Relaxed structures from a DFT study of an adatom of O on free-standing monolayer WSe2 (2H) under 2% biaxial tension

They can include metastable forms and reference structures, such as a clean host or a free molecule. Learned potentials proposed many of the starting structures, and made any amorphous part.

A slab (OSe72W36), relaxed in HSE06:
109
Lattice="20.1177 0 0 -10.0589 17.4225 0 0 0 19" pbc="T T F"
Se 3.355 1.937 7.132
Se 6.707 1.936 7.13
Se 10.058 1.936 7.13
Se 13.41 1.937 7.132
Se 0.007 1.96 7.108
Se 16.758 1.96 7.108
Se -1.676 4.844 7.133
Se 1.679 4.848 7.127
Se 5.031 4.841 7.13
Se 8.383 4.84 7.132
Se 11.735 4.841 7.13
Se 15.086 4.848 7.127
Se -3.352 7.746 7.131
Se 0 7.746 7.131
Se 3.352 7.744 7.133
Se 6.706 7.742 7.13
Se 10.059 7.742 7.13
Se 13.413 7.744 7.133
Se -5.027 10.646 7.131
Se -1.676 10.647 7.134
Se 1.674 10.646 7.131
Se 5.024 10.641 7.128
Se 8.383 10.645 7.132
Se 11.741 10.641 7.128
Se -6.702 13.549 7.133
Se -3.351 13.549 7.131
Se -0.002 13.549 7.131
Se 3.349 13.549 7.133
Se 6.688 13.533 7.108
Se 10.077 13.533 7.108
Se -8.358 16.448 7.108
Se 5.005 16.448 7.108
Se -5.021 16.453 7.128
Se -1.676 16.453 7.133
Se 1.668 16.453 7.127
Se 8.383 16.455 7.169
W 0.062 0.036 8.746
W 16.704 0.036 8.746
W 8.382 14.448 8.746
W 6.707 0.001 8.77
W 10.059 0.001 8.77
W 1.671 2.913 8.764
W 5.033 2.906 8.768
W 8.383 2.903 8.769
W 11.732 2.906 8.768
W 15.094 2.913 8.764
W 18.441 2.897 8.762
W -3.357 5.811 8.769
W 0.004 5.811 8.769
W 3.354 5.807 8.77
W 6.705 5.808 8.769
W 10.06 5.808 8.769
W 13.411 5.807 8.77
W -5.028 8.712 8.771
W -1.676 8.71 8.772
W 1.675 8.712 8.771
W 5.03 8.71 8.77
W 8.383 8.708 8.768
W 11.735 8.71 8.77
W -6.705 11.61 8.769
W -3.354 11.616 8.772
W 0.001 11.616 8.772
W 3.352 11.61 8.769
W 6.696 11.615 8.764
W 10.069 11.615 8.764
W -5.024 14.521 8.769
W -1.676 14.517 8.771
W 1.672 14.521 8.769
W 5.035 14.522 8.762
W 11.73 14.522 8.762
W -6.701 17.413 8.764
W 3.348 17.413 8.764
Se 8.382 16.455 10.253
Se 0.005 1.941 10.408
Se 3.352 1.935 10.4
Se 6.706 1.937 10.409
Se 10.059 1.937 10.409
Se 13.413 1.935 10.4
Se 16.76 1.941 10.408
Se -1.676 4.836 10.401
Se 1.678 4.842 10.409
Se 5.03 4.839 10.409
Se 8.383 4.84 10.407
Se 11.735 4.839 10.409
Se 15.087 4.842 10.409
Se -3.353 7.743 10.411
Se 0 7.743 10.411
Se 3.353 7.743 10.408
Se 6.707 7.743 10.409
Se 10.058 7.743 10.409
Se 13.412 7.743 10.408
Se -5.029 10.647 10.411
Se -1.676 10.647 10.41
Se 1.677 10.647 10.411
Se 5.028 10.645 10.409
Se 8.383 10.649 10.4
Se 11.737 10.645 10.409
Se 6.704 13.544 10.408
Se 10.061 13.544 10.408
Se -6.709 13.553 10.401
Se -3.353 13.551 10.411
Se 0 13.551 10.411
Se 3.356 13.553 10.401
Se -8.375 16.456 10.408
Se -5.027 16.455 10.409
Se -1.676 16.455 10.408
Se 1.674 16.455 10.409
Se 5.023 16.456 10.408
O 8.382 16.454 11.892

A slab (OSe72W36, charge -1, net moment 1 μB), relaxed in r2SCAN+rVV10:
109
Lattice="20.191 0 0 -10.0955 17.4859 0 0 0 19" pbc="T T F"
Se 8.41 4.83 7.74
Se 11.792 4.829 7.744
Se -1.677 4.945 7.731
Se 6.727 7.741 7.71
Se 10.099 7.736 7.712
Se 13.469 7.745 7.713
Se -3.368 7.81 7.708
Se 0.001 7.807 7.737
Se 3.361 7.786 7.708
Se -5.04 10.695 7.702
Se -1.682 10.721 7.708
Se 1.677 10.714 7.706
Se 5.036 10.678 7.7
Se 8.41 10.653 7.7
Se 11.786 10.656 7.703
Se -6.712 13.586 7.727
Se -3.369 13.628 7.733
Se -0.004 13.63 7.73
Se 3.36 13.616 7.728
Se 6.708 13.572 7.727
Se 10.104 13.564 7.737
Se 3.305 1.942 7.834
Se 6.705 1.936 7.778
Se 10.099 1.938 7.763
Se 13.498 1.938 7.782
Se 5.032 4.827 7.765
Se 15.169 4.832 7.771
Se 1.666 4.891 7.766
Se -8.437 16.49 7.834
Se -5.092 16.54 7.807
Se -1.696 16.533 7.756
Se 1.692 16.531 7.76
Se 5.07 16.521 7.785
Se 8.43 16.465 7.831
Se 16.899 1.925 7.864
Se -0.041 1.878 8.151
W 5.049 8.742 9.345
W 8.411 8.717 9.345
W 11.783 8.718 9.347
W -5.053 8.762 9.348
W 6.721 11.615 9.345
W 10.096 11.605 9.348
W 13.47 11.632 9.35
W 6.729 0.001 9.419
W 5.029 2.897 9.435
W 8.407 2.907 9.401
W 11.79 2.905 9.403
W 15.169 2.898 9.44
W 6.731 5.818 9.375
W 10.098 5.808 9.371
W 13.469 5.822 9.378
W -3.356 5.909 9.382
W -0.011 5.894 9.408
W 3.364 5.88 9.38
W -1.694 8.793 9.357
W 1.693 8.787 9.356
W -3.365 11.672 9.356
W -0.001 11.68 9.358
W 3.36 11.662 9.352
W 8.388 14.474 9.395
W 11.814 14.494 9.4
W -5.05 14.555 9.395
W -1.686 14.583 9.383
W 1.68 14.576 9.38
W 5.034 14.551 9.389
W -0.004 17.483 9.4
W 3.372 17.479 9.418
W 1.749 3.063 9.506
W -1.761 3.178 9.51
W 6.744 17.395 9.481
W -6.766 17.472 9.491
W 10.09 17.215 9.608
Se 10.098 1.941 11.04
Se 5.047 4.88 11.028
Se 8.415 4.86 11.024
Se 11.784 4.859 11.024
Se 15.155 4.885 11.031
Se 3.376 7.826 11.005
Se 6.73 7.77 10.995
Se 10.097 7.759 10.993
Se 13.464 7.775 10.998
Se -3.383 7.851 11.009
Se 0.003 7.861 11.008
Se 8.409 10.646 10.987
Se 11.784 10.649 10.988
Se -5.044 10.687 10.995
Se -1.684 10.72 11.002
Se 1.682 10.715 11.001
Se 5.041 10.671 10.989
Se -6.702 13.525 11.029
Se 6.695 13.511 11.016
Se 10.102 13.505 11.015
Se -3.359 13.593 11.021
Se -0.002 13.605 11.016
Se 3.353 13.582 11.017
Se -1.679 16.508 11.045
Se 1.676 16.505 11.039
Se 6.734 1.943 11.061
Se 13.468 1.94 11.061
Se 16.865 1.917 11.092
Se 3.35 1.952 11.12
Se 1.728 5.031 11.093
Se -1.734 5.094 11.126
Se -8.328 16.312 11.138
Se 8.319 16.282 11.125
Se -5.032 16.488 11.066
Se 5.014 16.465 11.075
O -0.046 0.838 11.3
Se -0.034 2.589 11.297

A slab (OSe72W36, charge -1, net moment 1 μB), relaxed in r2SCAN+rVV10:
109
Lattice="20.191 0 0 -10.0955 17.4859 0 0 0 19" pbc="T T F"
Se 3.368 1.945 7.129
Se 6.733 1.943 7.128
Se 10.096 1.943 7.128
Se 13.46 1.944 7.13
Se 0.008 1.97 7.103
Se 16.82 1.969 7.103
Se -1.682 4.863 7.131
Se 1.686 4.865 7.125
Se 5.05 4.858 7.128
Se 8.414 4.857 7.13
Se 11.778 4.857 7.128
Se 15.142 4.864 7.126
Se -3.364 7.773 7.129
Se 0.001 7.774 7.129
Se 3.365 7.772 7.13
Se 6.73 7.77 7.129
Se 10.097 7.77 7.129
Se 13.462 7.771 7.131
Se -5.044 10.684 7.13
Se -1.682 10.686 7.132
Se 1.681 10.684 7.13
Se 5.044 10.679 7.127
Se 8.413 10.684 7.131
Se 11.783 10.679 7.128
Se -6.725 13.597 7.131
Se -3.362 13.598 7.13
Se -0.001 13.598 7.129
Se 3.361 13.597 7.132
Se 6.712 13.582 7.107
Se 10.115 13.583 7.108
Se -8.387 16.507 7.105
Se -5.039 16.513 7.127
Se -1.682 16.513 7.131
Se 1.676 16.512 7.127
Se 5.024 16.507 7.104
Se 8.413 16.516 7.173
W 0.069 0.043 8.743
W 16.757 0.042 8.744
W 8.412 14.495 8.747
W 6.733 0.001 8.768
W 10.096 0.001 8.769
W 1.678 2.924 8.762
W 5.051 2.916 8.766
W 8.414 2.913 8.768
W 11.776 2.915 8.767
W 15.15 2.922 8.763
W 18.509 2.908 8.76
W -3.368 5.832 8.768
W 0.005 5.832 8.768
W 3.367 5.83 8.768
W 6.731 5.828 8.768
W 10.098 5.828 8.769
W 13.46 5.828 8.769
W -5.045 8.742 8.77
W -1.682 8.742 8.771
W 1.682 8.743 8.77
W 5.047 8.741 8.769
W 8.414 8.74 8.768
W 11.779 8.74 8.769
W -6.727 11.653 8.769
W -3.364 11.657 8.771
W 0.001 11.657 8.771
W 3.364 11.652 8.769
W 6.721 11.657 8.764
W 10.105 11.658 8.764
W -8.414 14.574 8.761
W -5.042 14.571 8.768
W -1.681 14.569 8.77
W 1.678 14.572 8.769
W 5.052 14.575 8.761
W -6.726 17.479 8.762
W 3.362 17.476 8.763
Se 8.415 16.519 10.245
Se 0.005 1.95 10.408
Se 3.364 1.943 10.399
Se 6.731 1.943 10.408
Se 10.097 1.943 10.409
Se 13.463 1.942 10.4
Se 16.824 1.949 10.41
Se -1.682 4.854 10.4
Se 1.685 4.859 10.408
Se 5.049 4.856 10.408
Se 8.414 4.857 10.407
Se 11.779 4.855 10.409
Se 15.144 4.859 10.408
Se -3.364 7.771 10.411
Se 0.001 7.771 10.41
Se 3.365 7.771 10.409
Se 6.731 7.77 10.408
Se 10.096 7.77 10.408
Se 13.462 7.771 10.409
Se -5.046 10.685 10.41
Se -1.682 10.685 10.41
Se 1.683 10.685 10.411
Se 5.047 10.683 10.409
Se 8.413 10.687 10.401
Se 11.78 10.683 10.408
Se -6.731 13.602 10.402
Se -3.364 13.599 10.41
Se 0.001 13.599 10.411
Se 3.368 13.602 10.402
Se 6.727 13.594 10.409
Se 10.101 13.595 10.408
Se -8.406 16.515 10.408
Se -5.045 16.515 10.407
Se -1.682 16.515 10.408
Se 1.681 16.514 10.408
Se 5.043 16.514 10.409
O 8.417 16.531 11.897

A slab (OSe72W36, charge -1, net moment 1 μB), relaxed in HSE06:
109
Lattice="20.1177 0 0 -10.0589 17.4225 0 0 0 19" pbc="T T F"
Se 8.382 4.809 7.74
Se 11.753 4.809 7.746
Se -1.672 4.944 7.726
Se 6.704 7.709 7.712
Se 10.065 7.704 7.715
Se 13.422 7.715 7.716
Se -3.356 7.787 7.712
Se 0.002 7.779 7.741
Se 3.348 7.755 7.709
Se 5.017 10.634 7.702
Se 8.382 10.609 7.703
Se 11.745 10.614 7.708
Se -5.021 10.657 7.707
Se -1.676 10.683 7.711
Se 1.67 10.674 7.708
Se -6.687 13.536 7.731
Se 6.683 13.514 7.73
Se 10.071 13.51 7.744
Se -3.359 13.579 7.737
Se -0.004 13.58 7.733
Se 3.347 13.562 7.728
Se 3.292 1.932 7.836
Se 6.683 1.926 7.778
Se 10.066 1.929 7.764
Se 13.456 1.928 7.783
Se 5.013 4.807 7.767
Se 15.119 4.811 7.775
Se 1.659 4.868 7.771
Se -8.412 16.428 7.841
Se 8.4 16.389 7.834
Se -5.079 16.481 7.814
Se -1.69 16.472 7.759
Se 1.688 16.469 7.762
Se 5.052 16.453 7.785
Se 16.85 1.911 7.877
Se -0.054 1.862 8.158
W -5.035 8.731 9.348
W 5.03 8.705 9.343
W 8.382 8.68 9.344
W 11.743 8.682 9.347
W 6.696 11.565 9.345
W 10.061 11.556 9.35
W 6.705 0 9.419
W 5.014 2.883 9.432
W 8.379 2.894 9.398
W 11.752 2.89 9.401
W 15.116 2.884 9.44
W 6.709 5.794 9.372
W 10.064 5.783 9.369
W 13.423 5.799 9.378
W -3.343 5.894 9.383
W -0.009 5.875 9.409
W 3.351 5.857 9.379
W -1.687 8.764 9.358
W 1.689 8.754 9.355
W -3.351 11.631 9.357
W -0.001 11.637 9.357
W 3.347 11.617 9.351
W 13.421 11.59 9.352
W 8.356 14.41 9.396
W 11.775 14.439 9.403
W -5.033 14.501 9.397
W -1.68 14.53 9.382
W 1.676 14.52 9.379
W 5.013 14.49 9.388
W -0.003 17.417 9.398
W 3.363 17.414 9.416
W 1.74 3.043 9.504
W -1.749 3.196 9.509
W 6.723 17.308 9.48
W -6.748 17.412 9.493
W 10.044 17.139 9.612
Se 10.065 1.931 11.034
Se 8.386 4.839 11.018
Se 11.745 4.838 11.018
Se 5.03 4.861 11.021
Se 15.104 4.865 11.026
Se 6.706 7.737 10.99
Se 10.062 7.726 10.989
Se 13.417 7.744 10.996
Se -3.37 7.827 11.006
Se 0.005 7.834 11.005
Se 3.364 7.794 11.001
Se -5.025 10.649 10.993
Se 5.021 10.627 10.984
Se 8.378 10.601 10.984
Se 11.742 10.606 10.986
Se -1.677 10.683 11
Se 1.676 10.674 10.997
Se 10.067 13.449 11.012
Se -6.676 13.474 11.029
Se -3.346 13.544 11.019
Se 3.34 13.527 11.014
Se 6.668 13.452 11.013
Se -0.001 13.555 11.011
Se -1.672 16.447 11.041
Se 1.672 16.443 11.034
Se 3.344 1.95 11.116
Se 6.713 1.935 11.056
Se 13.423 1.929 11.058
Se 16.814 1.903 11.078
Se 1.723 5.006 11.087
Se -1.728 5.092 11.132
Se 8.284 16.205 11.127
Se -8.303 16.251 11.141
Se -5.017 16.429 11.062
Se 4.995 16.396 11.072
O -0.073 0.837 11.298
Se -0.039 2.573 11.287

A slab (OSe72W36, charge -2, net moment 2 μB), relaxed in r2SCAN+rVV10:
109
Lattice="20.191 0 0 -10.0955 17.4859 0 0 0 19" pbc="T T F"
Se -1.666 4.947 7.74
Se 1.667 4.947 7.741
Se 6.722 7.737 7.721
Se 10.096 7.728 7.722
Se 13.47 7.737 7.721
Se -3.362 7.808 7.711
Se 0.001 7.823 7.742
Se 3.364 7.807 7.712
Se 8.409 10.648 7.71
Se 11.784 10.648 7.71
Se -5.036 10.687 7.705
Se -1.678 10.727 7.708
Se 1.68 10.727 7.708
Se 5.037 10.687 7.706
Se -6.707 13.573 7.737
Se -3.362 13.624 7.735
Se 0.001 13.636 7.734
Se 3.363 13.624 7.736
Se 6.708 13.573 7.737
Se 6.687 1.938 7.794
Se 10.096 1.939 7.774
Se 13.505 1.937 7.794
Se 5.015 4.826 7.781
Se 8.401 4.824 7.754
Se 11.792 4.824 7.754
Se 15.178 4.826 7.781
Se 10.096 13.557 7.754
Se -8.426 16.46 7.838
Se -5.074 16.523 7.799
Se -1.694 16.536 7.768
Se 1.695 16.536 7.768
Se 5.075 16.522 7.8
Se 8.427 16.46 7.838
Se 3.273 1.922 7.881
Se 16.919 1.921 7.882
Se 0 1.866 8.195
W 5.013 2.895 9.45
W 8.401 2.902 9.413
W 11.791 2.902 9.413
W 15.179 2.895 9.45
W 6.72 5.814 9.386
W 10.096 5.802 9.38
W 13.473 5.814 9.386
W -3.348 5.909 9.388
W 0.001 5.914 9.414
W 3.349 5.909 9.388
W 8.409 8.711 9.353
W 11.783 8.711 9.353
W -5.048 8.756 9.35
W -1.694 8.805 9.359
W 1.695 8.805 9.359
W 5.049 8.756 9.351
W 6.719 11.616 9.354
W 10.096 11.595 9.357
W 13.473 11.616 9.353
W -3.359 11.669 9.357
W 0.001 11.687 9.36
W 3.36 11.669 9.358
W 8.375 14.478 9.41
W 11.816 14.478 9.41
W -5.035 14.551 9.399
W -1.681 14.581 9.387
W 1.682 14.581 9.387
W 5.036 14.55 9.4
W -3.372 17.479 9.428
W 0.001 17.484 9.409
W 3.374 17.479 9.428
W -1.737 3.181 9.519
W 1.738 3.181 9.519
W -6.751 17.387 9.496
W 6.752 17.386 9.496
W 10.096 17.153 9.62
Se 10.096 1.939 11.049
Se 5.028 4.882 11.037
Se 8.407 4.855 11.031
Se 11.786 4.855 11.031
Se 15.165 4.882 11.037
Se 6.724 7.769 11.001
Se 10.096 7.753 10.999
Se 13.469 7.769 11.001
Se -3.377 7.852 11.011
Se 0.001 7.881 11.01
Se 3.378 7.851 11.011
Se 8.407 10.64 10.993
Se 11.786 10.64 10.993
Se -5.038 10.68 10.996
Se -1.681 10.727 11.005
Se 1.682 10.727 11.005
Se 5.039 10.68 10.997
Se -6.691 13.508 11.028
Se 6.692 13.508 11.029
Se 10.096 13.496 11.02
Se -3.351 13.586 11.024
Se 0 13.608 11.02
Se 3.352 13.586 11.025
Se -1.677 16.507 11.048
Se 1.678 16.507 11.048
Se 3.306 1.918 11.097
Se 6.718 1.94 11.07
Se 13.474 1.94 11.07
Se 16.886 1.918 11.097
Se -1.724 5.097 11.132
Se 1.726 5.096 11.132
Se -5.014 16.465 11.084
Se 5.015 16.465 11.085
Se -8.311 16.276 11.156
Se 8.313 16.276 11.156
O 0 0.83 11.268
Se 0.001 2.586 11.295

A slab (OSe72W36, charge -2), relaxed in r2SCAN+rVV10:
109
Lattice="20.191 0 0 -10.0955 17.4859 0 0 0 19" pbc="T T F"
Se -1.663 4.958 7.725
Se 6.722 7.731 7.726
Se 10.099 7.725 7.73
Se 13.474 7.732 7.729
Se -3.364 7.818 7.716
Se -0.002 7.821 7.745
Se 3.356 7.789 7.72
Se 8.407 10.641 7.713
Se 11.788 10.645 7.716
Se -5.039 10.695 7.709
Se -1.683 10.731 7.716
Se 1.675 10.721 7.715
Se 5.033 10.674 7.71
Se 10.103 13.549 7.747
Se -6.715 13.583 7.739
Se -3.373 13.633 7.747
Se -0.007 13.638 7.74
Se 3.358 13.617 7.744
Se 6.706 13.565 7.743
Se 6.691 1.938 7.802
Se 10.098 1.938 7.785
Se 13.508 1.936 7.807
Se 5.019 4.823 7.789
Se 8.406 4.823 7.761
Se 11.799 4.821 7.765
Se 15.193 4.822 7.803
Se 1.657 4.907 7.775
Se 8.425 16.448 7.845
Se -5.096 16.542 7.82
Se -1.702 16.538 7.774
Se 1.691 16.535 7.779
Se 5.06 16.514 7.793
Se 3.28 1.939 7.865
Se 16.916 1.9 7.899
Se -8.443 16.482 7.851
Se -0.059 1.886 8.201
W 8.4 2.904 9.421
W 11.793 2.9 9.424
W 6.724 5.812 9.393
W 10.1 5.799 9.389
W 13.479 5.812 9.395
W -3.315 5.928 9.395
W -0.017 5.913 9.421
W 3.351 5.89 9.397
W 5.046 8.743 9.357
W 8.407 8.707 9.358
W 11.788 8.708 9.359
W -5.05 8.766 9.357
W -1.697 8.807 9.365
W 1.689 8.796 9.365
W 6.716 11.606 9.356
W 10.095 11.593 9.358
W 13.474 11.628 9.359
W -3.368 11.674 9.364
W -0.003 11.689 9.366
W 3.36 11.659 9.363
W 8.393 14.456 9.408
W 11.807 14.48 9.411
W -5.055 14.559 9.407
W -1.688 14.586 9.395
W 1.675 14.576 9.394
W 5.032 14.553 9.403
W -3.376 17.484 9.437
W -0.008 17.482 9.418
W 3.375 17.473 9.437
W 5.011 2.894 9.458
W 15.187 2.874 9.466
W 1.737 3.106 9.531
W -1.787 3.235 9.534
W 6.734 17.351 9.5
W -6.771 17.451 9.508
W 10.079 17.195 9.619
Se 5.033 4.88 11.044
Se 8.411 4.856 11.04
Se 11.792 4.854 11.04
Se 15.182 4.883 11.036
Se 3.371 7.836 11.017
Se 6.725 7.765 11.007
Se 10.098 7.753 11.004
Se 13.472 7.768 11.007
Se -3.379 7.865 11.019
Se -0.001 7.881 11.018
Se 8.406 10.637 10.996
Se 11.787 10.641 10.995
Se -5.043 10.688 11.004
Se -1.685 10.73 11.01
Se 1.679 10.721 11.009
Se 5.038 10.669 11.001
Se -6.704 13.519 11.037
Se 6.693 13.501 11.025
Se 10.102 13.489 11.026
Se -3.363 13.594 11.029
Se -0.006 13.608 11.027
Se 3.35 13.579 11.026
Se 3.323 1.943 11.136
Se 6.721 1.941 11.078
Se 10.096 1.938 11.057
Se 13.474 1.934 11.082
Se 16.888 1.885 11.105
Se 1.716 5.057 11.12
Se -8.337 16.297 11.15
Se 8.32 16.258 11.142
Se -5.036 16.484 11.084
Se -1.684 16.507 11.059
Se 1.673 16.503 11.053
Se 5.004 16.452 11.101
Se -1.723 5.124 11.164
O -0.047 0.838 11.267
Se -0.064 2.608 11.291

A slab (OSe72W36, charge -2, net moment 2 μB), relaxed in r2SCAN+rVV10:
109
Lattice="20.191 0 0 -10.0955 17.4859 0 0 0 19" pbc="T T F"
Se 3.368 1.94 7.13
Se 6.732 1.94 7.126
Se 10.095 1.94 7.126
Se 13.46 1.94 7.129
Se 0.006 1.965 7.106
Se 16.821 1.965 7.106
Se -1.682 4.859 7.13
Se 1.686 4.861 7.126
Se 5.049 4.855 7.126
Se 8.413 4.854 7.127
Se 11.778 4.855 7.126
Se 15.141 4.861 7.126
Se -3.364 7.771 7.127
Se 0.001 7.771 7.128
Se 3.365 7.769 7.128
Se 6.73 7.767 7.126
Se 10.097 7.767 7.126
Se 13.462 7.769 7.127
Se -5.044 10.681 7.127
Se -1.682 10.682 7.129
Se 1.681 10.681 7.127
Se 5.043 10.677 7.125
Se 8.414 10.681 7.128
Se 11.784 10.677 7.125
Se -6.725 13.594 7.13
Se -3.362 13.595 7.127
Se -0.002 13.595 7.127
Se 3.361 13.594 7.13
Se 6.711 13.579 7.105
Se 10.116 13.579 7.105
Se -8.387 16.503 7.106
Se -5.039 16.51 7.126
Se -1.682 16.51 7.128
Se 1.675 16.51 7.126
Se 5.023 16.503 7.106
Se 8.414 16.511 7.185
W 0.076 0.04 8.746
W 16.751 0.04 8.746
W 8.414 14.481 8.746
W 1.678 2.918 8.761
W 5.051 2.912 8.763
W 8.414 2.911 8.764
W 11.776 2.913 8.762
W 15.149 2.918 8.76
W 18.509 2.907 8.759
W -3.366 5.83 8.764
W 0.003 5.83 8.764
W 3.368 5.827 8.764
W 6.73 5.826 8.763
W 10.097 5.826 8.763
W 13.459 5.827 8.764
W -5.046 8.74 8.765
W -1.682 8.739 8.765
W 1.683 8.74 8.765
W 5.048 8.737 8.764
W 8.414 8.737 8.762
W 11.779 8.737 8.763
W -6.726 11.65 8.763
W 3.362 11.65 8.764
W -3.364 11.654 8.765
W 0 11.654 8.766
W 6.722 11.655 8.76
W 10.105 11.655 8.76
W -5.042 14.567 8.764
W -1.682 14.567 8.765
W 1.678 14.567 8.764
W 5.051 14.57 8.759
W 11.776 14.57 8.759
W -6.726 17.474 8.761
W -3.362 17.483 8.764
W -0.002 17.483 8.764
W 3.362 17.474 8.76
Se 8.413 16.51 10.239
Se 0.004 1.948 10.406
Se 3.366 1.939 10.394
Se 6.731 1.94 10.401
Se 10.096 1.941 10.401
Se 13.462 1.939 10.394
Se 16.823 1.949 10.405
Se -1.682 4.852 10.396
Se 1.685 4.857 10.401
Se 5.049 4.854 10.401
Se 8.414 4.854 10.4
Se 11.778 4.854 10.4
Se 15.142 4.857 10.4
Se -3.365 7.769 10.403
Se 0.001 7.769 10.403
Se 3.366 7.768 10.402
Se 6.732 7.768 10.401
Se 10.096 7.768 10.4
Se 13.461 7.768 10.401
Se -5.046 10.682 10.403
Se -1.682 10.682 10.402
Se 1.682 10.682 10.403
Se 5.046 10.68 10.401
Se 8.414 10.683 10.393
Se 11.781 10.68 10.4
Se -6.73 13.597 10.395
Se -3.363 13.596 10.403
Se 0 13.596 10.403
Se 3.366 13.597 10.395
Se 6.724 13.589 10.405
Se 10.103 13.589 10.405
Se -8.402 16.509 10.405
Se -5.043 16.511 10.401
Se -1.682 16.511 10.402
Se 1.679 16.511 10.401
Se 5.038 16.509 10.405
O 8.413 16.511 11.895

A slab (OSe72W36, charge -2), relaxed in HSE06:
109
Lattice="20.1177 0 0 -10.0589 17.4225 0 0 0 19" pbc="T T F"
Se -1.653 4.972 7.716
Se 6.706 7.699 7.747
Se 13.436 7.7 7.75
Se -3.346 7.813 7.73
Se 3.347 7.753 7.739
Se 5.017 10.625 7.732
Se 8.384 10.595 7.734
Se 11.753 10.603 7.738
Se -5.019 10.667 7.733
Se -1.674 10.703 7.733
Se 1.67 10.68 7.735
Se 6.673 1.93 7.819
Se 10.071 1.929 7.807
Se 13.474 1.923 7.829
Se 5.007 4.804 7.807
Se 8.387 4.802 7.781
Se 11.773 4.797 7.789
Se 15.164 4.799 7.835
Se 1.649 4.877 7.804
Se 10.074 7.691 7.752
Se 0.002 7.796 7.768
Se -6.688 13.54 7.76
Se 6.68 13.5 7.766
Se 10.078 13.492 7.773
Se -3.362 13.592 7.767
Se -0.007 13.591 7.761
Se 3.342 13.558 7.76
Se 5.033 16.434 7.805
Se -5.088 16.49 7.849
Se -1.694 16.48 7.795
Se 1.688 16.472 7.802
Se 3.263 1.938 7.878
Se 16.873 1.861 7.941
Se -8.423 16.429 7.875
Se 8.395 16.357 7.861
Se -0.112 1.884 8.231
W 8.377 2.891 9.438
W 11.762 2.882 9.445
W 6.71 5.787 9.409
W 10.076 5.772 9.407
W 13.444 5.79 9.415
W -3.273 5.941 9.411
W -0.022 5.895 9.441
W 3.343 5.863 9.414
W -5.027 8.742 9.374
W 5.03 8.7 9.374
W 8.386 8.669 9.377
W 11.756 8.673 9.378
W -1.689 8.791 9.382
W 1.69 8.764 9.382
W 6.696 11.549 9.374
W 10.066 11.542 9.378
W -6.692 11.594 9.379
W -3.35 11.643 9.383
W -0.001 11.649 9.383
W 3.347 11.612 9.38
W 8.365 14.386 9.426
W 11.774 14.434 9.433
W -5.038 14.507 9.427
W -1.683 14.537 9.413
W 1.671 14.518 9.412
W 5.004 14.485 9.42
W -0.006 17.417 9.437
W 6.698 0.003 9.455
W 15.144 2.841 9.491
W 4.998 2.882 9.47
W 1.714 3.066 9.542
W -1.81 3.297 9.548
W 6.71 17.23 9.514
W -6.759 17.41 9.529
W 3.367 17.404 9.457
W 10.022 17.121 9.64
Se 15.155 4.865 11.044
Se 6.707 7.731 11.021
Se 10.073 7.719 11.019
Se 13.435 7.737 11.024
Se 3.36 7.799 11.032
Se -3.36 7.859 11.037
Se 0.003 7.858 11.03
Se 5.02 10.62 11.014
Se 8.382 10.59 11.013
Se 11.752 10.598 11.012
Se -5.021 10.658 11.018
Se -1.676 10.701 11.027
Se 1.674 10.68 11.024
Se 6.666 13.436 11.038
Se 10.076 13.432 11.041
Se 3.334 13.519 11.044
Se -3.35 13.552 11.047
Se -0.006 13.56 11.042
Se 16.857 1.838 11.095
Se 6.701 1.936 11.092
Se 10.066 1.929 11.073
Se 13.438 1.918 11.105
Se 3.314 1.953 11.149
Se 8.39 4.835 11.054
Se 11.765 4.831 11.055
Se 5.022 4.86 11.055
Se 1.71 5.02 11.124
Se -6.677 13.475 11.058
Se -5.027 16.432 11.095
Se -1.678 16.45 11.076
Se 1.67 16.439 11.069
Se 4.98 16.37 11.121
Se -1.716 5.144 11.205
Se -8.317 16.249 11.172
Se 8.287 16.169 11.163
O -0.098 0.847 11.276
Se -0.111 2.598 11.284
